Relaxed structures: P-3m1 La2O2S(01-11) on P4/nmm PrSF(001)

2 cells of La2O2S(01-11) on 4 of PrSF(001), with [2-1-10] along [100]; the film is strained by +2.3% and −1.7% in the plane and +0.3% along its normal. The learned potential PET-MAD placed the film on the substrate, for up to three pairs of terminations. DFT then relaxed up to 6 Å on each side of the interface, with the rest of the substrate held and the rest of the film rigid, and the same atoms of each slab alone.

The interface (24 F, 24 La, 24 O, 24 Pr and 36 S atoms), relaxed in r2SCAN+rVV10:
132
Lattice="3.9719 0 0 0 15.8878 0 0 0 51.2" pbc="T T F"
S 1.99 0 6.587
S 1.99 3.972 6.587
S 1.99 7.944 6.587
S 1.99 11.916 6.587
Pr 0.005 1.981 7.516
Pr 0.005 5.952 7.516
Pr 0.005 9.924 7.516
Pr 0.005 13.896 7.516
F 1.989 1.982 9.159
F 0.006 3.968 9.161
F 1.989 5.954 9.159
F 0.006 7.939 9.161
F 1.989 9.926 9.159
F 0.006 11.911 9.161
F 1.989 13.898 9.159
F 0.006 15.883 9.161
Pr 1.987 3.97 10.787
Pr 1.987 7.942 10.787
Pr 1.987 11.914 10.787
Pr 1.987 15.886 10.787
S 0 1.986 11.656
S 0 5.958 11.656
S 0 9.93 11.656
S 0 13.902 11.656
S 1.986 0 13.729
S 1.986 3.972 13.729
S 1.986 7.944 13.729
S 1.986 11.916 13.729
Pr 0 1.986 14.575
Pr 0 5.958 14.575
Pr 0 9.93 14.575
Pr 0 13.902 14.575
F 0 0 16.156
F 1.986 1.986 16.156
F 0 3.972 16.156
F 1.986 5.958 16.156
F 0 7.944 16.156
F 1.986 9.93 16.156
F 0 11.916 16.156
F 1.986 13.902 16.156
Pr 1.986 0 17.738
Pr 1.986 3.972 17.738
Pr 1.986 7.944 17.738
Pr 1.986 11.916 17.738
S 0 1.986 18.584
S 0 5.958 18.584
S 0 9.93 18.584
S 0 13.902 18.584
S 1.986 0 20.657
S 1.986 3.972 20.657
S 1.986 7.944 20.657
S 1.986 11.916 20.657
Pr 3.963 1.972 21.501
Pr 0.045 5.974 21.517
Pr 0.009 9.916 21.5
Pr 3.927 13.918 21.517
F 3.907 0.06 23.124
F 1.959 1.988 23.147
F 0.037 3.927 23.066
F 2.088 5.958 23.051
F 0.065 8.005 23.124
F 2.013 9.932 23.147
F 3.934 11.871 23.065
F 1.884 13.902 23.051
Pr 2.065 3.978 24.604
Pr 1.907 11.921 24.603
Pr 1.782 0.012 24.799
Pr 2.189 7.956 24.799
S 0.185 5.91 25.347
S 3.787 13.853 25.347
S 3.898 2.077 25.671
S 0.073 10.021 25.671
O 2.499 7.775 27.195
O 1.471 15.719 27.195
La 0.665 6.622 28.112
La 3.304 14.565 28.112
S 2.709 4.36 28.201
S 1.259 12.304 28.202
La 1.198 1.928 28.388
La 2.772 9.873 28.389
O 3.229 0.848 29.2
O 0.741 8.792 29.2
O 0.891 6.126 30.471
O 3.078 14.07 30.471
La 2.896 4.988 31.191
La 1.073 12.932 31.191
S 1.021 2.661 31.352
S 2.947 10.604 31.352
La 3.061 0.351 31.575
La 0.908 8.295 31.575
O 2.904 7.164 32.326
O 1.065 15.108 32.326
O 2.975 4.5 33.57
O 0.99 12.444 33.57
La 0.99 3.371 34.331
La 2.976 11.315 34.331
S 2.977 1.041 34.506
S 0.991 8.985 34.506
La 2.98 6.65 34.685
La 0.994 14.594 34.685
O 0.994 5.521 35.449
O 2.98 13.465 35.449
O 0.99 2.886 36.704
O 2.975 10.83 36.704
La 2.976 1.756 37.465
La 0.99 9.7 37.465
S 2.977 7.37 37.639
S 0.991 15.314 37.639
La 0.994 5.035 37.818
La 2.98 12.979 37.818
O 2.98 3.907 38.582
O 0.994 11.851 38.582
O 2.975 1.271 39.837
O 0.99 9.215 39.837
La 0.989 0.148 40.548
La 2.975 8.091 40.548
S 0.989 5.759 40.745
S 2.975 13.703 40.745
La 2.977 3.439 40.966
La 0.991 11.383 40.966
O 0.992 2.307 41.699
O 2.978 10.251 41.699
O 2.977 7.565 42.844
O 0.991 15.509 42.844
La 0.989 6.503 43.607
La 2.974 14.447 43.607
La 0.991 1.786 44.024
S 2.975 4.211 43.951
La 2.977 9.73 44.024
S 0.989 12.155 43.951
O 2.978 0.682 44.57
O 0.992 8.626 44.57

The strained slab of P-3m1 La2O2S(01-11) alone (24 La, 24 O and 12 S atoms), relaxed in r2SCAN+rVV10:
60
Lattice="3.9719 0 0 0 15.8878 0 0 0 30.24" pbc="T T F"
O 2.976 7.8 6.592
O 0.99 15.744 6.592
La 0.99 6.7 7.149
La 2.976 14.644 7.149
S 2.976 4.277 7.222
S 0.99 12.221 7.222
La 0.99 1.99 7.559
La 2.976 9.934 7.559
O 2.976 0.926 8.321
O 0.99 8.87 8.321
O 0.99 6.162 9.474
O 2.976 14.106 9.474
La 2.976 5.032 10.212
La 0.99 12.976 10.212
S 0.99 2.709 10.429
S 2.976 10.653 10.429
La 2.977 0.387 10.632
La 0.991 8.331 10.632
O 2.977 7.198 11.361
O 0.991 15.142 11.361
O 2.974 4.558 12.611
O 0.989 12.502 12.611
La 0.989 3.429 13.372
La 2.975 11.373 13.372
S 2.976 1.099 13.547
S 0.99 9.043 13.547
La 2.979 6.708 13.725
La 0.993 14.652 13.725
O 0.993 5.579 14.489
O 2.978 13.523 14.489
O 0.989 2.944 15.745
O 2.974 10.888 15.745
La 2.975 1.815 16.505
La 0.989 9.758 16.505
S 2.976 7.428 16.68
S 0.99 15.372 16.68
La 0.993 5.093 16.859
La 2.979 13.037 16.859
O 2.978 3.965 17.623
O 0.993 11.909 17.623
O 2.974 1.329 18.878
O 0.989 9.273 18.878
La 0.988 0.206 19.589
La 2.974 8.15 19.589
S 0.988 5.817 19.786
S 2.974 13.761 19.786
La 2.976 3.497 20.007
La 0.99 11.441 20.007
O 0.991 2.365 20.74
O 2.977 10.309 20.74
O 2.976 7.623 21.885
O 0.99 15.567 21.885
La 0.987 6.561 22.648
La 2.973 14.505 22.648
S 2.974 4.27 22.992
S 0.988 12.213 22.992
La 0.99 1.844 23.065
La 2.976 9.788 23.065
O 2.977 0.74 23.611
O 0.991 8.684 23.611
